Relaxed point defects in TaRbW6S14 (P-6)

Each is one defect in a periodic cell, named by the atoms that it adds and removes. Nearby atoms may have rearranged, and its site needn't be the most stable one. Unless it was free, the lattice is the bulk crystal's, which may come from another functional.

One interstitial W atom (Rb3S42Ta3W19, charge +4), loosely relaxed in r2SCAN+rVV10:
67
Lattice="8.4512 0 -8.5321 -4.2256 7.3189 -8.5321 4.2256 7.3189 8.5321" pbc="T T T"
Rb 4.141 7.208 -12.828
S 7.152 11.349 -10.268
S 4.791 9.127 -10.153
S 6.035 2.765 -10.087
S 5.44 5.829 -10.096
S 2.365 6.963 -10.087
S -0.602 8.037 -10.087
W 6.65 9.442 -8.66
W 7.27 6.174 -8.564
W -1.18 6.278 -8.559
Ta 4.232 7.334 -8.57
W 3.608 10.5 -8.554
W 5.973 12.555 -8.575
W 7.83 3.133 -8.525
W 4.83 4.134 -8.526
W 1.816 5.206 -8.532
W 1.19 8.375 -8.531
S 7.836 8.04 -7.082
S 7.278 11.141 -7.085
S 9.068 1.756 -6.976
S 6.038 2.768 -6.952
S 3.03 3.834 -6.958
S 0.004 4.885 -6.982
S 8.468 4.854 -6.964
S -2.985 5.854 -7.032
S 5.48 5.883 -7.004
S 2.393 6.967 -6.985
S -0.61 8.013 -6.98
S 4.877 9.113 -7.042
S 1.82 10.101 -6.978
S 4.228 12.199 -6.971
S 6.587 14.251 -7
Rb 4.377 7.271 -4.297
W -0.038 9.709 -2.495
S 0.621 1.779 -1.554
S 6.026 2.786 -1.56
S 3.036 3.82 -1.562
S 0.012 4.793 -1.591
S 8.388 4.909 -1.592
S 5.46 5.888 -1.553
S 2.378 6.922 -1.614
S 10.797 7.003 -1.575
S -0.732 7.818 -1.635
S 4.898 9.1 -1.583
S 1.977 10.13 -1.645
S 7.261 11.145 -1.552
S 4.28 12.238 -1.58
S 1.271 13.258 -1.636
S 7.843 8.025 -1.55
W 1.181 8.38 -0.106
W 0.626 11.498 -0.131
W 2.435 2.105 0.003
W 4.833 4.157 0.004
W 1.79 5.184 -0.026
W 7.255 6.282 0.004
Ta 4.222 7.325 -0.025
W 9.637 8.38 0.008
W 6.669 9.421 0.008
W 3.684 10.5 -0.047
Ta 0.007 14.622 -0.029
S 2.338 6.973 1.487
S 4.834 9.116 1.537
S 1.796 10.098 1.453
S 3.024 3.839 1.559
S 5.446 5.904 1.556
S 7.842 8.02 1.572
Rb 4.16 7.464 4.23

One interstitial W atom (Rb3S42Ta3W19, charge -2, atomic moments summing to 3 μB), loosely relaxed in r2SCAN+rVV10:
67
Lattice="8.4512 0 -8.5321 -4.2256 7.3189 -8.5321 4.2256 7.3189 8.5321" pbc="T T T"
Rb 4.203 7.305 -12.802
S 6.036 2.777 -10.104
S 5.464 5.899 -10.11
S 2.374 6.956 -10.093
S -0.619 8.026 -10.094
S 4.834 9.116 -10.094
S 7.253 11.172 -10.082
W 4.834 4.166 -8.554
W 1.822 5.164 -8.55
W 7.27 6.281 -8.554
W 7.831 3.165 -8.543
W -1.213 6.28 -8.539
Ta 4.226 7.324 -8.537
W 1.18 8.378 -8.542
W 6.654 9.426 -8.541
W 3.604 10.478 -8.523
W 6.018 12.53 -8.525
S 9.062 1.797 -6.977
S 6.032 2.79 -6.985
S 3.04 3.85 -6.981
S -0.013 4.842 -7.046
S 8.456 4.891 -6.989
S -2.987 5.906 -6.967
S 5.478 5.889 -6.997
S 2.351 6.947 -6.997
S -0.614 8.021 -6.983
S 7.85 8.029 -6.996
S 4.842 9.104 -6.967
S 1.803 10.098 -6.971
S 7.257 11.156 -6.975
S 4.218 12.201 -6.961
S 6.596 14.284 -6.972
Rb 4.174 7.068 -4.323
W 3.593 10.481 -2.969
S 4.25 12.305 -1.805
S 4.89 9.024 -1.75
S 1.72 10.091 -1.74
S 0.614 1.793 -1.566
S 6.04 2.779 -1.562
S 3.032 3.836 -1.569
S 0 4.878 -1.58
S 8.451 4.878 -1.558
S 5.481 5.877 -1.572
S 2.363 6.952 -1.599
S 10.819 6.959 -1.56
S -0.632 8.024 -1.587
S 7.845 8.03 -1.557
S 7.261 11.152 -1.608
S 1.233 13.222 -1.584
Ta 4.219 7.328 -0.05
W 3.592 10.477 -0.11
Ta 0 0.007 -0.004
W 2.429 2.112 -0.003
W 4.836 4.163 -0.007
W 1.802 5.21 -0.021
W 7.269 6.282 -0.006
W 1.186 8.368 -0.045
W 9.644 8.378 -0.003
W 6.671 9.459 -0.003
W 0.616 11.522 0.008
S 3.026 3.848 1.549
S 5.456 5.91 1.538
S 2.376 6.971 1.523
S 4.814 9.142 1.483
S 1.84 10.101 1.488
S 7.836 8.036 1.551
Rb 4.259 7.341 4.236

One interstitial W atom (Rb3S42Ta3W19, charge -4, atomic moments summing to 1.3 μB), loosely relaxed in r2SCAN+rVV10:
67
Lattice="8.4512 0 -8.5321 -4.2256 7.3189 -8.5321 4.2256 7.3189 8.5321" pbc="T T T"
Rb 4.487 7.353 -12.795
S 6.024 2.763 -10.103
S 5.467 5.862 -10.091
S 2.38 6.966 -10.107
S -0.604 8.016 -10.1
S 4.833 9.133 -10.086
S 7.253 11.152 -10.144
W 7.819 3.154 -8.555
W 7.316 6.301 -8.569
W 6.716 9.397 -8.567
W 4.812 4.135 -8.535
W 1.807 5.214 -8.538
W -1.175 6.269 -8.541
Ta 4.238 7.325 -8.548
W 1.189 8.373 -8.53
W 3.572 10.489 -8.526
W 6.024 12.524 -8.538
S 9.062 1.797 -6.988
S 6.038 2.774 -6.98
S 3.017 3.842 -6.966
S 0 4.877 -6.975
S 8.426 4.875 -6.992
S -2.982 5.866 -6.992
S 5.489 5.888 -7.009
S 2.39 6.965 -6.974
S -0.609 8.014 -6.969
S 7.871 8.018 -6.988
S 4.867 9.118 -7.004
S 1.79 10.094 -6.957
S 7.25 11.134 -6.994
S 4.231 12.195 -6.968
S 6.602 14.268 -6.966
Rb 4.445 7.337 -4.316
W 1.118 8.378 -2.936
S -0.807 7.974 -1.941
S 1.812 10.173 -1.824
S 2.403 6.927 -1.744
S 0.618 1.78 -1.573
S 6.016 2.778 -1.568
S 3.017 3.84 -1.562
S 0.003 4.873 -1.611
S 8.444 4.879 -1.558
S 10.816 6.954 -1.563
S 7.828 8.021 -1.554
S 4.837 9.116 -1.586
S 7.24 11.157 -1.574
S 4.234 12.196 -1.576
S 1.235 13.204 -1.561
S 5.459 5.903 -1.545
W 1.148 8.377 -0.061
W 2.438 2.099 -0.005
W 4.821 4.161 -0.002
W 1.759 5.2 -0.006
W 7.266 6.275 0.007
Ta 12.673 7.315 -0.003
Ta 4.195 7.362 -0.01
W 9.637 8.366 0.002
W 6.648 9.438 -0.002
W 3.613 10.464 -0.007
W 0.59 11.442 -0.018
S 5.442 5.902 1.548
S 2.32 6.979 1.516
S 1.801 10.049 1.513
S 3.016 3.841 1.556
S 7.831 8.028 1.561
S 4.835 9.107 1.559
Rb 4.164 7.263 4.24

One interstitial W atom (Rb3S42Ta3W19, charge +3, atomic moments summing to 2.5 μB), loosely relaxed in r2SCAN+rVV10:
67
Lattice="8.4512 0 -8.5321 -4.2256 7.3189 -8.5321 4.2256 7.3189 8.5321" pbc="T T T"
Rb 4.294 7.376 -12.814
S 6.056 2.801 -10.113
S 5.477 5.93 -10.095
S 2.408 7.027 -10.095
S -0.587 8.09 -10.108
S 4.843 9.147 -10.072
S 7.21 11.18 -10.105
W 4.854 4.188 -8.562
W 1.845 5.244 -8.571
W -1.186 6.32 -8.598
W 7.84 3.181 -8.546
W 7.277 6.293 -8.542
Ta 4.246 7.359 -8.519
W 1.199 8.402 -8.526
W 6.658 9.45 -8.525
W 3.616 10.502 -8.505
W 6.026 12.554 -8.531
S 0.003 4.9 -7.056
S 9.07 1.807 -6.992
S 6.042 2.803 -6.991
S 3.031 3.833 -7.033
S 8.462 4.898 -6.98
S -2.967 5.906 -7.024
S 5.486 5.912 -6.986
S 2.381 6.982 -6.977
S -0.614 8.028 -6.992
S 7.855 8.04 -6.987
S 1.813 10.126 -6.954
S 7.284 11.192 -6.994
S 4.227 12.234 -6.959
S 6.607 14.311 -6.988
S 4.85 9.133 -6.935
Rb 3.707 5.5 -4.292
W 3.586 10.535 -2.967
S 4.867 9.075 -1.674
S 0.629 1.823 -1.57
S 0 4.896 -1.576
S 8.452 4.892 -1.551
S 5.494 5.891 -1.569
S 2.352 6.959 -1.599
S 10.815 6.971 -1.569
S -0.654 8.034 -1.574
S 7.878 8.021 -1.592
S 1.732 10.067 -1.638
S 7.299 11.201 -1.611
S 4.306 12.305 -1.628
S 1.234 13.253 -1.622
S 6.053 2.808 -1.541
S 3.042 3.842 -1.544
Ta 4.211 7.314 -0.056
W 6.672 9.463 -0.085
W 3.615 10.509 -0.09
W 0.603 11.518 -0.068
Ta 0.007 0.023 -0.03
W 2.435 2.125 -0.002
W 4.843 4.187 0.01
W 1.801 5.225 -0.017
W 7.276 6.305 -0.01
W 1.166 8.367 -0.046
W 9.653 8.402 -0.022
S 5.462 5.939 1.546
S 2.369 6.986 1.518
S 7.837 8.071 1.515
S 4.839 9.14 1.45
S 1.82 10.122 1.468
S 3.026 3.861 1.557
Rb 4.109 7.475 4.235

One interstitial W atom (Rb3S42Ta3W19, charge +1, atomic moments summing to 4.1 μB), loosely relaxed in r2SCAN+rVV10:
67
Lattice="8.4512 0 -8.5321 -4.2256 7.3189 -8.5321 4.2256 7.3189 8.5321" pbc="T T T"
Rb 4.274 7.357 -12.813
S 6.051 2.801 -10.105
S 5.476 5.926 -10.103
S 2.394 7.012 -10.108
S -0.598 8.072 -10.108
S 4.843 9.143 -10.084
S 7.223 11.187 -10.099
W 4.848 4.19 -8.559
W 1.827 5.236 -8.582
W -1.191 6.314 -8.577
W 7.841 3.185 -8.543
W 7.277 6.302 -8.548
Ta 4.238 7.353 -8.533
W 1.195 8.4 -8.537
W 6.657 9.45 -8.532
W 3.616 10.498 -8.514
W 6.028 12.552 -8.524
S -0.001 4.878 -7.062
S 9.071 1.815 -6.984
S 6.041 2.813 -6.986
S 3.025 3.848 -7.028
S 8.462 4.909 -6.985
S -2.971 5.912 -7.003
S 5.485 5.92 -6.991
S 2.372 6.977 -6.992
S -0.61 8.031 -6.99
S 7.863 8.049 -6.994
S 1.813 10.12 -6.963
S 7.273 11.182 -6.982
S 4.228 12.224 -6.956
S 6.605 14.309 -6.975
S 4.849 9.122 -6.95
Rb 3.689 5.64 -4.29
W 3.606 10.45 -3.007
S 4.918 9.027 -1.698
S 1.7 10.112 -1.682
S 4.267 12.311 -1.676
S 0.623 1.819 -1.568
S 3.039 3.848 -1.55
S 0.004 4.901 -1.577
S 5.494 5.9 -1.564
S 2.368 6.975 -1.595
S 10.82 6.978 -1.559
S -0.636 8.044 -1.579
S 7.878 8.025 -1.577
S 7.283 11.184 -1.603
S 1.23 13.254 -1.6
S 6.05 2.809 -1.549
S 8.456 4.897 -1.548
W 6.676 9.445 -0.057
W 3.614 10.492 -0.103
Ta 0.004 0.03 -0.014
W 2.436 2.124 -0.004
W 4.844 4.188 0.006
W 1.805 5.232 -0.019
W 7.279 6.303 0
Ta 4.221 7.329 -0.041
W 1.184 8.386 -0.05
W 9.652 8.401 -0.008
W 0.598 11.526 -0.041
S 2.37 6.992 1.523
S 7.841 8.064 1.539
S 4.834 9.149 1.469
S 1.839 10.128 1.469
S 3.027 3.864 1.552
S 5.464 5.931 1.552
Rb 4.161 7.408 4.237

One interstitial W atom (Rb3S42Ta3W19, charge -1, atomic moments summing to 2.4 μB), relaxed in r2SCAN+rVV10:
67
Lattice="8.4512 0 -8.5321 -4.2256 7.3189 -8.5321 4.2256 7.3189 8.5321" pbc="T T T"
Rb 4.231 7.373 -12.796
S 6.053 2.779 -10.104
S 5.466 5.91 -10.121
S 2.367 6.982 -10.113
S -0.63 8.023 -10.084
S 4.834 9.131 -10.08
S 7.23 11.187 -10.049
W 4.837 4.173 -8.574
W 1.813 5.197 -8.581
W 7.267 6.293 -8.56
Ta 8.455 0.022 -8.51
W 7.838 3.181 -8.542
W -1.218 6.283 -8.516
Ta 4.221 7.329 -8.546
W 1.178 8.386 -8.543
W 6.637 9.436 -8.512
W 3.6 10.483 -8.513
W 6.014 12.542 -8.494
S 9.073 1.828 -6.97
S 6.035 2.815 -6.984
S 3.019 3.83 -7.038
S 0.019 4.897 -6.999
S 8.47 4.915 -6.999
S 5.476 5.892 -7.016
S 2.351 6.956 -7.013
S -0.616 8.043 -6.981
S 7.843 8.025 -6.986
S 1.791 10.112 -6.972
S -2.983 5.928 -6.935
S 4.82 9.095 -6.946
S 7.223 11.162 -6.933
S 4.198 12.214 -6.949
S 6.599 14.299 -6.942
Rb 4.046 6.65 -4.318
W 3.635 10.234 -2.727
S 5.225 8.822 -2.032
S 1.625 10.126 -1.666
S 4.233 12.221 -1.669
S 0.615 1.8 -1.554
S 6.042 2.783 -1.56
S 3.033 3.847 -1.585
S -0.004 4.891 -1.589
S 5.512 5.848 -1.596
S 2.337 6.989 -1.634
S -0.658 8.046 -1.578
S 7.942 7.996 -1.582
S 7.271 11.173 -1.631
S 1.216 13.232 -1.556
S 8.467 4.875 -1.546
S 10.841 6.957 -1.535
Ta 4.242 7.361 -0.153
W 6.708 9.419 -0.097
W 2.43 2.131 -0.005
W 4.834 4.173 -0.018
W 1.806 5.234 -0.046
W 7.282 6.288 -0.018
W 1.159 8.391 -0.049
W 9.667 8.384 0.011
W 3.491 10.554 -0.033
W 0.57 11.537 0.048
S 4.816 9.161 1.375
S 3.024 3.879 1.536
S 5.429 5.958 1.49
S 2.412 7.004 1.468
S 7.831 8.044 1.533
S 1.767 10.101 1.555
Rb 4.238 7.425 4.213

One interstitial W atom (Rb3S42Ta3W19, charge -3, atomic moments summing to 2.1 μB), relaxed in r2SCAN+rVV10:
67
Lattice="8.4512 0 -8.5321 -4.2256 7.3189 -8.5321 4.2256 7.3189 8.5321" pbc="T T T"
Rb 4.385 7.328 -12.801
S 6.026 2.766 -10.097
S 5.464 5.871 -10.095
S 2.376 6.967 -10.097
S -0.602 8.016 -10.091
S 4.829 9.124 -10.092
S 7.24 11.162 -10.144
W 7.295 6.25 -8.554
W 6.667 9.458 -8.55
W 7.827 3.151 -8.547
W 4.822 4.15 -8.535
W 1.806 5.213 -8.534
W -1.172 6.266 -8.538
Ta 4.236 7.324 -8.541
W 1.191 8.374 -8.522
W 3.59 10.481 -8.527
W 6.023 12.523 -8.536
Ta 8.45 14.632 -8.528
S 7.879 8.03 -7.058
S 9.064 1.789 -6.979
S 6.036 2.778 -6.978
S 3.021 3.837 -6.97
S 0.001 4.872 -6.973
S 8.436 4.867 -6.981
S -2.981 5.864 -6.986
S 5.481 5.887 -6.996
S 2.387 6.963 -6.967
S -0.607 8.012 -6.966
S 4.852 9.115 -6.986
S 1.799 10.101 -6.961
S 7.249 11.155 -6.979
S 4.225 12.198 -6.967
S 6.594 14.273 -6.966
Rb 4.473 7.33 -4.313
W 1.159 8.372 -2.941
S 2.435 6.883 -1.778
S -0.755 7.988 -1.843
S 1.823 10.205 -1.847
S 0.619 1.774 -1.564
S 6.023 2.779 -1.557
S 3.02 3.829 -1.559
S -0.004 4.862 -1.607
S 8.442 4.881 -1.558
S 10.815 6.96 -1.556
S 7.832 8.021 -1.555
S 4.841 9.123 -1.589
S 7.245 11.157 -1.566
S 4.238 12.201 -1.576
S 1.233 13.21 -1.558
S 5.465 5.899 -1.547
W 1.176 8.365 -0.133
W 2.437 2.096 0.001
W 4.823 4.163 -0.002
W 1.757 5.189 -0.01
W 7.266 6.278 0.007
Ta 4.199 7.359 -0.021
W 9.633 8.371 0.004
W 6.651 9.428 -0.003
W 3.62 10.475 -0.009
W 0.56 11.456 -0.02
S 5.44 5.909 1.545
S 2.316 6.983 1.487
S 1.786 10.041 1.473
S 3.018 3.842 1.556
S 7.831 8.028 1.563
S 4.832 9.105 1.551
Rb 4.151 7.269 4.237

One interstitial W atom (Rb3S42Ta3W19, charge -5, atomic moments summing to 0.6 μB), loosely relaxed in r2SCAN+rVV10:
67
Lattice="8.4512 0 -8.5321 -4.2256 7.3189 -8.5321 4.2256 7.3189 8.5321" pbc="T T T"
Rb 4.506 7.353 -12.795
S 6.029 2.761 -10.107
S 5.469 5.857 -10.088
S 2.384 6.964 -10.112
S -0.603 8.023 -10.11
S 4.83 9.135 -10.089
S 7.247 11.152 -10.147
W 7.822 3.163 -8.557
W 7.322 6.331 -8.57
Ta 4.239 7.326 -8.55
W 6.71 9.403 -8.564
W 4.795 4.121 -8.538
W 1.807 5.211 -8.542
W -1.162 6.282 -8.544
W 1.188 8.374 -8.534
W 3.568 10.495 -8.529
W 6.027 12.536 -8.541
S 9.062 1.8 -6.991
S 6.042 2.773 -6.981
S 3.008 3.844 -6.955
S -0.002 4.875 -6.978
S 8.419 4.881 -6.986
S -2.974 5.865 -6.995
S 5.49 5.882 -7.016
S 2.392 6.963 -6.977
S -0.606 8.021 -6.966
S 7.862 8.031 -6.969
S 4.859 9.12 -7.002
S 1.788 10.089 -6.952
S 7.244 11.142 -6.99
S 4.237 12.194 -6.963
S 6.604 14.274 -6.964
Rb 4.448 7.332 -4.318
W 1.128 8.36 -2.932
S -0.801 7.979 -1.943
S 1.793 10.161 -1.829
S 2.397 6.928 -1.739
S 0.618 1.783 -1.574
S 6.015 2.776 -1.579
S 3.02 3.847 -1.564
S -0.004 4.882 -1.616
S 8.451 4.879 -1.568
S 10.818 6.959 -1.57
S 7.825 8.019 -1.558
S 4.829 9.111 -1.576
S 7.231 11.157 -1.591
S 4.229 12.192 -1.581
S 1.242 13.201 -1.563
S 5.46 5.899 -1.548
W 2.441 2.104 -0.008
W 4.833 4.157 -0.004
W 1.758 5.215 -0.007
W 7.269 6.267 0.006
Ta 4.181 7.344 -0.009
W 1.157 8.348 -0.023
W 9.638 8.366 0
W 6.65 9.446 -0.002
W 3.594 10.467 -0.007
W 0.584 11.437 -0.022
S 5.445 5.897 1.548
S 2.328 6.964 1.544
S 1.787 10.049 1.522
S 3.021 3.844 1.558
S 7.828 8.025 1.562
S 4.833 9.101 1.554
Rb 4.189 7.261 4.243
Ta 4.223 7.313 8.527

One interstitial S atom (Rb3S43Ta3W18, charge +2), loosely relaxed in r2SCAN+rVV10:
67
Lattice="8.4512 0 -8.5321 -4.2256 7.3189 -8.5321 4.2256 7.3189 8.5321" pbc="T T T"
Ta 4.22 7.311 -16.784
Rb 4.041 6.715 -12.785
S 5.519 5.897 -10.163
S 2.365 6.971 -10.182
S 4.866 9.124 -10.22
S 6.033 2.782 -10.069
S -0.617 8.024 -10.077
S 7.276 11.197 -10.14
W 4.775 4.216 -8.607
W 1.794 5.221 -8.615
W 7.274 6.314 -8.566
Ta 4.252 7.34 -8.65
W 1.258 8.395 -8.617
W 6.661 9.437 -8.617
W 3.628 10.489 -8.641
W 6.027 12.521 -8.554
W -1.139 6.25 -8.519
W 7.715 3.276 -8.408
S 2.433 6.966 -7.077
S 4.845 9.116 -7.081
S 1.874 10.117 -7.054
S 5.777 2.871 -6.964
S 2.981 3.871 -7.047
S 0.048 4.847 -7.003
S 5.439 5.944 -7.045
S -0.354 7.942 -6.968
S 7.833 8.066 -7.029
S 7.237 11.125 -7.011
S 4.204 12.178 -7.041
S 8.436 5.005 -6.927
S -2.92 5.743 -6.908
S 6.451 14.2 -6.908
S 8.081 1.972 -6.48
S -2.73 8.637 -6.493
Rb 4.189 7.366 -4.319
S 6.04 2.819 -1.652
S 7.23 11.168 -1.652
S 8.488 4.923 -1.633
S 5.469 5.91 -1.617
S 2.359 6.924 -1.571
S -0.587 8.031 -1.622
S 7.855 8.036 -1.599
S 4.826 9.114 -1.617
S 1.8 10.118 -1.603
S 4.195 12.212 -1.611
S 3.01 3.826 -1.532
S 0.013 4.854 -1.53
S 10.909 7.028 -1.452
S 1.206 13.314 -1.448
S 0.618 1.81 -1.238
W 7.269 6.287 -0.059
W 6.642 9.442 -0.067
W 3.605 10.482 -0.05
W 4.866 4.186 -0.045
W 1.806 5.206 0.038
Ta 4.23 7.327 -0.048
W 1.192 8.382 -0.046
W 9.584 8.381 0.016
W 0.606 11.47 -0.01
W 2.593 2.127 0.116
S 5.487 5.914 1.513
S 2.386 6.997 1.54
S 7.771 8.028 1.522
S 4.843 9.12 1.5
S 1.821 10.077 1.52
S 3.132 3.918 1.594
Rb 4.292 7.467 4.296

One interstitial S atom (Rb3S43Ta3W18, charge -2), relaxed in r2SCAN+rVV10:
67
Lattice="8.4512 0 -8.5321 -4.2256 7.3189 -8.5321 4.2256 7.3189 8.5321" pbc="T T T"
Rb 6.119 7.718 -12.807
S 6.079 2.789 -10.084
S 5.515 5.898 -10.088
S 2.442 6.963 -10.123
S -0.552 8.028 -10.125
S 4.894 9.115 -10.098
S 7.3 11.154 -10.07
W -1.128 6.283 -8.562
W 1.25 8.385 -8.568
W 3.66 10.493 -8.558
W 7.887 3.164 -8.542
W 4.885 4.178 -8.522
W 1.856 5.221 -8.544
W 7.312 6.288 -8.513
Ta -4.174 7.331 -8.537
Ta 4.278 7.329 -8.54
W 6.712 9.431 -8.525
W 6.083 12.545 -8.509
S 9.119 1.798 -6.99
S 6.093 2.795 -6.971
S 3.075 3.852 -6.972
S 0.055 4.901 -6.978
S 8.511 4.884 -6.977
S -2.929 5.907 -6.98
S 5.504 5.914 -6.954
S 2.424 6.97 -6.991
S -0.539 8.039 -7.018
S 7.896 8.034 -6.959
S 4.888 9.116 -6.982
S 1.845 10.12 -7.014
S 7.304 11.163 -6.958
S 4.269 12.205 -6.973
S 6.666 14.297 -6.95
Rb 3.025 8.75 -4.274
S 0.052 9.765 -4.262
S 0.652 1.785 -1.589
S 6.089 2.799 -1.592
S 3.073 3.846 -1.592
S 0.036 4.897 -1.567
S 8.518 4.903 -1.565
S 5.515 5.924 -1.586
S 2.427 6.973 -1.565
S 10.871 6.977 -1.551
S 4.901 9.115 -1.552
S 7.309 11.159 -1.553
S 4.281 12.19 -1.569
S 1.287 13.222 -1.568
S -0.544 8.037 -1.54
S 7.896 8.039 -1.548
S 1.851 10.119 -1.541
W 2.479 2.108 -0.036
W 4.881 4.181 -0.033
W 1.85 5.215 -0.027
W 7.315 6.288 -0.006
Ta 4.28 7.332 -0.003
W 1.242 8.389 0.007
W 9.696 8.384 0.013
W 6.705 9.433 0.013
W 3.663 10.48 0.02
W 0.655 11.492 0.007
S 3.077 3.826 1.517
S 5.516 5.903 1.548
S 2.425 6.966 1.551
S 7.893 8.028 1.562
S 4.891 9.101 1.581
S 1.859 10.112 1.573
Rb 3.651 5.527 4.259

One interstitial S atom (Rb3S43Ta3W18, charge +1, atomic moments summing to 0.7 μB), loosely relaxed in r2SCAN+rVV10:
67
Lattice="8.4512 0 -8.5321 -4.2256 7.3189 -8.5321 4.2256 7.3189 8.5321" pbc="T T T"
Ta 4.235 7.343 -16.824
Rb 4.024 6.657 -12.808
S 5.522 5.903 -10.162
S 2.371 6.975 -10.186
S 4.868 9.128 -10.209
S 6.04 2.785 -10.088
S -0.615 8.034 -10.094
S 7.274 11.196 -10.133
W 4.78 4.209 -8.616
W 1.794 5.218 -8.63
W 7.273 6.31 -8.56
Ta 4.25 7.342 -8.645
W 1.253 8.392 -8.62
W 6.662 9.44 -8.606
W 3.629 10.489 -8.63
W 6.029 12.533 -8.557
W -1.142 6.268 -8.538
W 7.71 3.226 -8.405
S 2.981 3.865 -7.066
S 2.424 6.959 -7.082
S 4.844 9.116 -7.07
S 5.784 2.855 -6.979
S 0.045 4.853 -7.024
S 5.437 5.935 -7.046
S -0.371 7.934 -6.98
S 7.834 8.063 -7.022
S 1.868 10.111 -7.05
S 7.244 11.144 -7.01
S 4.209 12.19 -7.04
S 8.425 4.984 -6.932
S -2.914 5.79 -6.935
S 6.478 14.243 -6.935
S 8.095 2.051 -6.328
S -2.703 8.704 -6.346
Rb 4.175 7.34 -4.321
S 7.233 11.165 -1.663
S 6.041 2.821 -1.644
S 8.486 4.918 -1.629
S 5.462 5.903 -1.616
S 2.353 6.918 -1.565
S -0.589 8.031 -1.61
S 7.857 8.029 -1.617
S 4.822 9.106 -1.627
S 1.796 10.114 -1.602
S 4.193 12.212 -1.627
S 3.004 3.81 -1.514
S 0.009 4.841 -1.509
S 10.92 7.017 -1.469
S 1.192 13.31 -1.466
S 0.618 1.809 -1.259
W 7.268 6.288 -0.064
W 6.642 9.435 -0.084
W 3.605 10.48 -0.061
W 4.862 4.183 -0.039
W 1.805 5.2 0.047
Ta 4.227 7.325 -0.047
W 1.193 8.381 -0.038
W 9.594 8.392 -0.003
W 0.611 11.48 -0.015
W 2.565 2.08 0.119
S 5.486 5.914 1.513
S 2.387 6.994 1.547
S 7.779 8.031 1.507
S 4.846 9.121 1.49
S 1.826 10.089 1.518
S 3.124 3.892 1.591
Rb 4.297 7.469 4.295

One interstitial S atom (Rb3S43Ta3W18, charge -1, atomic moments summing to 0.6 μB), relaxed in r2SCAN+rVV10:
67
Lattice="8.4512 0 -8.5321 -4.2256 7.3189 -8.5321 4.2256 7.3189 8.5321" pbc="T T T"
Rb 6.061 7.659 -12.805
S 6.077 2.791 -10.084
S 5.51 5.893 -10.085
S 2.444 6.96 -10.124
S -0.556 8.024 -10.125
S 4.895 9.114 -10.094
S 7.299 11.161 -10.057
W -1.131 6.281 -8.556
W 1.252 8.379 -8.576
W 3.665 10.491 -8.554
W 7.885 3.163 -8.543
W 4.883 4.177 -8.52
W 1.858 5.22 -8.543
W 7.308 6.282 -8.516
Ta -4.176 7.334 -8.538
Ta 4.277 7.326 -8.538
W 6.707 9.432 -8.517
W 6.08 12.549 -8.514
S 9.119 1.8 -6.991
S 6.091 2.795 -6.97
S 3.074 3.85 -6.97
S 0.056 4.898 -6.978
S 8.507 4.883 -6.977
S -2.933 5.908 -6.98
S 5.503 5.912 -6.953
S 2.422 6.97 -6.991
S -0.545 8.038 -7.03
S 7.894 8.028 -6.959
S 4.889 9.114 -6.981
S 1.85 10.117 -7.028
S 7.302 11.168 -6.958
S 4.269 12.209 -6.975
S 6.664 14.298 -6.952
Rb 3.103 8.722 -4.272
S 0.051 9.766 -4.267
S 0.649 1.786 -1.592
S 6.094 2.798 -1.592
S 3.071 3.851 -1.593
S 0.037 4.894 -1.566
S 8.513 4.902 -1.565
S 5.516 5.926 -1.591
S 2.426 6.974 -1.562
S 10.869 6.982 -1.551
S 4.906 9.114 -1.551
S 7.31 11.158 -1.552
S 4.282 12.194 -1.567
S 1.287 13.222 -1.564
S -0.55 8.031 -1.526
S 7.898 8.04 -1.55
S 1.858 10.117 -1.526
W 2.473 2.109 -0.043
W 4.884 4.186 -0.042
W 1.847 5.22 -0.023
W 7.315 6.29 -0.009
Ta 4.283 7.331 -0.005
W 1.244 8.384 0.014
W 9.695 8.385 0.013
W 6.707 9.432 0.012
W 3.67 10.48 0.016
W 0.658 11.496 0.015
S 3.077 3.833 1.503
S 5.517 5.902 1.544
S 2.427 6.968 1.551
S 7.894 8.028 1.562
S 4.893 9.101 1.579
S 1.865 10.112 1.573
Rb 3.652 5.612 4.26

Rb in place of one Ta atom (Rb4S42Ta2W18, charge +2), relaxed in r2SCAN+rVV10:
66
Lattice="8.4512 0 -8.5321 -4.2256 7.3189 -8.5321 4.2256 7.3189 8.5321" pbc="T T T"
Rb 4.212 7.324 -12.912
S 5.452 5.894 -10.109
S 2.354 6.972 -10.105
S 4.833 9.118 -10.106
S 7.274 11.278 -10.051
S 6.106 2.701 -10.049
S -0.738 8.004 -10.049
Rb 8.433 0.021 -8.512
W 7.913 3.366 -8.533
W 4.863 4.147 -8.541
W 1.866 5.183 -8.541
W -1.067 6.108 -8.534
W 7.24 6.37 -8.541
Ta 4.217 7.328 -8.548
W 1.129 8.357 -8.542
W 6.641 9.488 -8.542
W 3.534 10.437 -8.542
W 5.797 12.511 -8.534
S 6.102 2.706 -7.022
S 3.088 3.837 -6.967
S 0.134 4.804 -6.952
S 8.435 5.061 -6.955
S 5.451 5.896 -6.983
S 2.356 6.973 -6.989
S -0.732 8.005 -7.022
S 7.802 8.102 -6.972
S 4.833 9.116 -6.987
S 1.753 10.052 -6.971
S 7.271 11.273 -7.021
S 4.068 12.125 -6.952
S 9.181 2.216 -6.876
S -2.712 5.596 -6.892
S 6.161 14.189 -6.88
Rb 4.212 7.33 -4.288
S 0.728 2.204 -1.649
S 5.973 2.739 -1.574
S 3.067 3.968 -1.578
S 8.294 4.815 -1.587
S -0.008 5.056 -1.583
S 5.423 5.894 -1.569
S 10.398 6.875 -1.646
S 2.37 6.999 -1.568
S 7.7 8.02 -1.576
S -0.641 8.103 -1.573
S 4.849 9.093 -1.568
S 1.873 10.003 -1.584
S 7.311 11.147 -1.577
S 4.351 12.119 -1.587
S 1.503 12.923 -1.634
W 2.455 2.318 0
W 4.828 4.175 0.001
W 1.803 5.299 0.003
W 7.18 6.258 0.002
Ta 4.217 7.33 0.006
W 9.435 8.312 0
W 1.18 8.375 0.001
W 6.634 9.444 0.001
W 3.654 10.434 0.002
W 0.751 11.356 -0.001
S 3.068 3.966 1.581
S 5.423 5.893 1.58
S 2.369 7 1.579
S 7.701 8.022 1.578
S 4.85 9.094 1.579
S 1.871 10.003 1.585
Rb 4.212 7.333 4.399
